Relaxed point defects in ZnMoO4 (P-1)

Each is one defect in a periodic cell, named by the atoms that it adds and removes. Nearby atoms may have rearranged, and its site needn't be the most stable one. Unless it was free, the lattice is the bulk crystal's, which may come from another functional.

One interstitial Zn atom (Mo12O48Zn13, charge -2), loosely relaxed in r2SCAN:
73
Lattice="-5.1471 -8.2396 -0.0003 -4.1528 1.6767 -9.1001 8.7619 -8.0463 -0.0199" pbc="T T T"
Zn 3.968 -7.113 -8.933
O -7.029 -7.46 -8.551
O -0.034 -4.25 -8.464
O -1.798 -2.033 -8.498
O 0.19 -10.049 -8.394
O -0.069 -7.331 -8.384
O -7.001 -4.386 -8.413
Zn -4.951 -4.121 -8.266
Zn 2.02 -4.121 -8.254
O -1.099 -12.49 -7.772
O -2.901 -4.54 -7.802
Mo -1.42 -3.513 -7.68
Mo 0.436 -11.593 -7.62
Mo -6.537 -6.951 -6.96
O -5.063 -5.913 -7.007
O -3.329 -10.804 -6.931
O 1.824 -5.74 -6.907
Mo 0.358 -6.774 -6.809
Zn 3.887 -6.11 -6.705
O -5.046 -2.846 -6.674
O -2.933 -7.96 -6.584
Zn -3.129 -6.027 -6.466
O 0.799 -14.171 -6.239
O 3.654 -8.045 -6.166
O -1.049 -5.827 -6.14
O -6.202 -8.375 -6.017
O -1.068 -3.134 -5.972
O 0.789 -11.376 -5.872
Mo -2.99 -9.536 -5.774
O 0.701 -8.132 -5.754
Mo 3.877 -9.634 -5.482
O -1.457 -9.828 -4.983
O 3.809 -5.158 -4.814
O -3.245 -5.093 -4.682
O -3.298 -1.624 -4.737
Zn 0.529 -9.847 -4.634
Zn -1.265 -1.639 -4.638
O -4.239 -9.492 -4.504
Zn 0.694 -13.134 -4.44
Zn -1.031 -4.716 -4.412
O 2.695 -13.273 -4.24
O 2.597 -9.788 -4.21
O 1.022 -4.68 -4.236
Mo 2.551 -5.105 -3.509
Mo -4.519 -5.234 -3.406
O -1.144 -6.404 -3.299
O -1.279 -3.174 -3.261
O 0.55 -11.548 -3.179
O 5.671 -6.446 -3.085
O 0.476 -8.802 -2.857
O -1.25 -0.506 -2.942
O 2.355 -6.681 -2.73
Zn -4.328 -8.725 -2.632
Zn 2.516 -8.602 -2.572
O -4.333 -6.771 -2.555
O 4.311 -11.968 -2.282
O 3.006 -3.945 -2.295
O -2.335 -8.761 -2.204
Mo -0.878 -7.76 -2.24
O 4.404 -8.704 -2.106
Mo 6.016 -7.872 -2.136
O 0.85 -2.265 -1.789
Mo 0.845 -11.199 -1.449
Mo -0.927 -2.842 -1.449
O 2.283 -10.131 -1.228
O 6.234 -10.073 -1.024
Zn -2.561 -10.629 -0.892
Zn 4.311 -10.443 -0.832
O 1.235 -12.693 -0.667
O -0.556 -10.48 -0.669
O -0.486 -7.159 -0.666
O 6.509 -7.279 -0.548
O -0.676 -4.195 -0.352

One interstitial Zn atom (Mo12O48Zn13, charge -1, atomic moments summing to 0.9 μB), loosely relaxed in r2SCAN:
73
Lattice="-5.1471 -8.2396 -0.0003 -4.1528 1.6767 -9.1001 8.7619 -8.0463 -0.0199" pbc="T T T"
Zn 4.097 -6.949 -8.922
O -7.019 -7.473 -8.508
O -0.027 -4.243 -8.45
O -1.807 -2.038 -8.476
O 0.157 -10.093 -8.426
O -0.048 -7.358 -8.407
O -7.003 -4.407 -8.384
Zn -4.944 -4.151 -8.27
Zn 2.014 -4.105 -8.271
O -1.11 -12.536 -7.769
O -2.898 -4.556 -7.811
Mo -1.425 -3.52 -7.671
Mo 0.421 -11.614 -7.63
O -5.075 -5.906 -6.986
O -3.316 -10.815 -6.914
Mo -6.549 -6.935 -6.926
O 1.847 -5.762 -6.926
Mo 0.373 -6.789 -6.838
O -5.017 -2.822 -6.714
Zn 3.861 -6.054 -6.591
O -2.97 -7.979 -6.54
Zn -3.136 -6.046 -6.483
O 3.728 -8.019 -6.266
O 0.777 -14.144 -6.222
O -1.038 -5.849 -6.186
O -6.206 -8.342 -5.968
O -1.083 -3.154 -5.956
O 0.779 -11.358 -5.895
O 0.698 -8.148 -5.794
Mo -3.007 -9.557 -5.741
Mo 3.904 -9.601 -5.535
O -1.467 -9.821 -4.958
O 3.791 -5.114 -4.774
O -3.286 -1.603 -4.755
O -3.225 -5.105 -4.703
Zn 0.527 -9.845 -4.635
Zn -1.257 -1.651 -4.638
O -4.265 -9.549 -4.462
Zn 0.707 -13.098 -4.437
Zn -1.053 -4.775 -4.44
O 2.611 -9.719 -4.275
O 2.712 -13.213 -4.233
O 0.988 -4.718 -4.226
Mo 2.52 -5.087 -3.479
Mo -4.494 -5.206 -3.416
O -1.171 -6.443 -3.297
O 0.547 -11.53 -3.184
O -1.309 -3.249 -3.249
O 5.669 -6.448 -3.149
O 0.485 -8.802 -2.862
O -1.259 -0.55 -2.9
O 2.378 -6.668 -2.702
Zn -4.318 -8.693 -2.63
Zn 2.525 -8.597 -2.59
O -4.339 -6.747 -2.566
O 4.385 -11.936 -2.298
O 2.923 -3.899 -2.272
O -2.344 -8.808 -2.184
Mo 6.002 -7.851 -2.179
Mo -0.888 -7.792 -2.235
O 4.424 -8.724 -2.127
O 0.765 -2.172 -1.633
Mo 0.86 -11.189 -1.451
Mo -0.962 -2.896 -1.483
O 2.305 -10.129 -1.249
Zn -2.555 -10.615 -0.868
O 6.288 -10.075 -0.946
Zn 4.329 -10.448 -0.84
O 1.256 -12.687 -0.679
O -0.539 -10.486 -0.662
O -0.494 -7.197 -0.662
O 6.489 -7.253 -0.604
O -0.722 -4.311 -0.469

One interstitial Zn atom (Mo30O120Zn31), relaxed in r2SCAN:
181
Lattice="0.9943 9.9164 -9.0999 11.1073 -1.58 9.0903 11.5635 -6.2728 -9.1299" pbc="T T T"
O 11.825 2.121 -15.609
Zn 11.79 4.064 -15.623
Mo 11.892 0.546 -14.813
O 13.448 0.399 -14.04
O 11.703 5.023 -13.837
O 8.886 5.094 -13.323
Mo 10.436 4.952 -12.543
O 13.63 3.634 -12.389
O 6.693 6.701 -12.294
O 15.417 1.373 -12.031
Zn 17.499 1.544 -11.811
O 17.447 3.483 -11.759
Zn 10.551 1.444 -11.744
O 10.506 3.381 -11.737
O 12.457 -1.907 -11.386
Mo 13.973 2.273 -11.371
O 12.513 1.228 -11.282
Mo 15.767 -1.086 -10.642
Mo 7.031 7.035 -10.57
O 10.315 -0.061 -10.424
O 17.225 0.013 -10.406
Zn 3.571 7.591 -9.964
Zn 12.318 -0.433 -9.945
O 14.403 -0.363 -9.829
O 7.436 2.735 -9.76
O 14.388 2.855 -9.801
O 7.409 5.542 -9.778
O 5.619 7.744 -9.809
Zn 16.809 1.458 -8.826
O 12.111 -1.808 -8.479
O 19.068 -1.702 -8.483
O 12.145 0.981 -8.475
O 18.956 1.081 -8.453
O 3.349 6.238 -8.477
O 10.306 6.344 -8.461
O 3.336 9.039 -8.485
O 13.887 -4.021 -8.448
O 5.138 4.042 -8.434
O 12.087 4.141 -8.448
Zn 15.939 -3.872 -8.304
Zn 7.198 4.166 -8.311
Zn 14.137 4.291 -8.294
O 11.017 -4.343 -7.852
O 9.222 3.801 -7.836
O 16.147 4.166 -7.775
Mo 12.481 -3.302 -7.686
Mo 3.726 4.749 -7.677
Mo 10.685 4.85 -7.675
O 15.777 -5.544 -6.985
O 7.023 2.524 -6.956
O 13.974 2.619 -6.98
O 20.954 2.701 -6.996
Mo 14.302 -6.572 -6.942
O 8.873 -2.495 -6.875
O 15.807 -2.373 -6.917
Mo 5.547 1.498 -6.916
Mo 12.524 1.565 -6.896
Mo 19.515 1.632 -6.872
O 7.09 5.643 -6.874
O 13.939 5.781 -6.871
Zn 15.974 2.339 -6.686
O 9.027 0.356 -6.536
Zn 8.984 2.292 -6.524
O 12.867 -5.691 -6.256
O 15.942 0.401 -6.167
O 4.098 2.374 -6.239
O 11.068 2.441 -6.241
O 18.08 2.485 -6.211
O 12.807 -2.975 -5.952
O 19.809 -2.879 -5.976
O 4.066 5.087 -5.951
O 5.874 0.112 -5.926
O 12.88 0.201 -5.878
O 19.856 0.24 -5.893
O 11.015 5.172 -5.941
O 4.077 8.244 -5.907
Mo 9.089 -1.205 -5.715
Mo 7.29 6.923 -5.706
Mo 16.029 -1.24 -5.587
O 10.643 -1.351 -4.936
O 17.606 -1.443 -4.86
O 8.836 6.781 -4.911
O 15.875 3.323 -4.806
O 17.667 -4.8 -4.746
Zn 5.699 -1.51 -4.676
Zn 12.651 -1.444 -4.673
Zn 19.616 -1.371 -4.68
O 1.938 3.135 -4.711
O 8.902 3.244 -4.727
Zn 3.892 6.623 -4.698
Zn 10.86 6.702 -4.679
Zn 12.818 -4.632 -4.483
Zn 19.776 -4.567 -4.488
Zn 4.052 3.373 -4.477
Zn 11.033 3.49 -4.478
Zn 17.96 3.6 -4.492
O 7.819 -1.251 -4.425
O 21.744 -1.121 -4.422
O 6.002 6.846 -4.427
O 14.736 -1.375 -4.32
O 13.046 3.43 -4.271
O 14.84 -4.705 -4.238
O 6.074 3.326 -4.223
Mo 16.392 -4.857 -3.457
Mo 14.612 3.269 -3.511
Mo 7.627 3.182 -3.445
O 19.575 -6.206 -3.261
O 12.621 -3.123 -3.195
O 19.633 -3.034 -3.227
O 3.872 1.772 -3.215
O 10.831 1.882 -3.232
O 17.811 1.981 -3.238
O 3.867 4.916 -3.24
O 10.846 5.02 -3.2
O 5.653 -0.485 -2.907
O 12.598 -0.385 -2.908
O 19.579 -0.29 -2.933
O 10.791 7.744 -2.894
O 14.661 1.702 -2.695
Zn 7.74 -0.322 -2.631
Zn 14.688 -0.228 -2.639
O 7.687 1.62 -2.63
O 9.642 -3.679 -2.275
O 16.606 -3.583 -2.281
Mo 18.143 0.597 -2.251
O 7.824 4.472 -2.277
O 14.823 4.55 -2.334
O 2.746 -0.642 -2.176
O 9.693 -0.528 -2.18
O 16.661 -0.425 -2.205
Mo 4.215 0.393 -2.219
Mo 11.165 0.502 -2.233
Mo 9.347 8.616 -2.221
O 7.866 7.581 -2.149
Mo 12.978 -2.771 -1.474
Mo 19.959 -2.689 -1.496
Mo 11.183 5.358 -1.474
O 7.501 -1.831 -1.315
O 14.45 -1.73 -1.31
O 12.656 6.39 -1.319
Zn 16.492 -2.065 -0.88
Zn 9.519 -2.202 -0.848
O 18.559 -1.949 -0.758
Zn 7.756 5.916 -0.837
O 20.311 -6.991 -0.68
O 13.349 -4.263 -0.683
O 20.313 -4.178 -0.687
O 11.571 -2.057 -0.711
O 11.562 1.068 -0.654
O 4.583 3.691 -0.742
O 11.55 3.867 -0.681
O 9.782 6.082 -0.699
O 4.607 0.95 -0.638
O 18.006 -5.686 0.646
O 9.292 -0.773 0.62
O 16.267 -0.612 0.586
O 16.41 -3.324 0.671
O 9.279 2.353 0.663
Zn 20.074 -5.553 0.786
Zn 11.342 2.491 0.801
O 6.408 2.03 1.284
O 13.363 2.126 1.26
Mo 16.685 -4.846 1.449
Mo 7.879 3.071 1.434
O 11.158 0.833 2.144
Mo 9.692 -0.206 2.196
O 11.226 3.964 2.23
O 6.228 -1.425 2.589
O 13.164 -1.305 2.594
Zn 6.167 0.514 2.593
Zn 13.122 0.624 2.575
O 8.25 0.672 2.876
O 17.059 -4.629 3.194
O 10.034 -1.582 3.197
Mo 13.218 -2.875 3.399
O 14.786 -3.052 4.146
O 11.955 -2.938 4.701
O 10.225 1.637 4.898
Mo 11.78 1.496 5.674
Zn 11.895 -2 6.486
O 11.84 -0.066 6.494
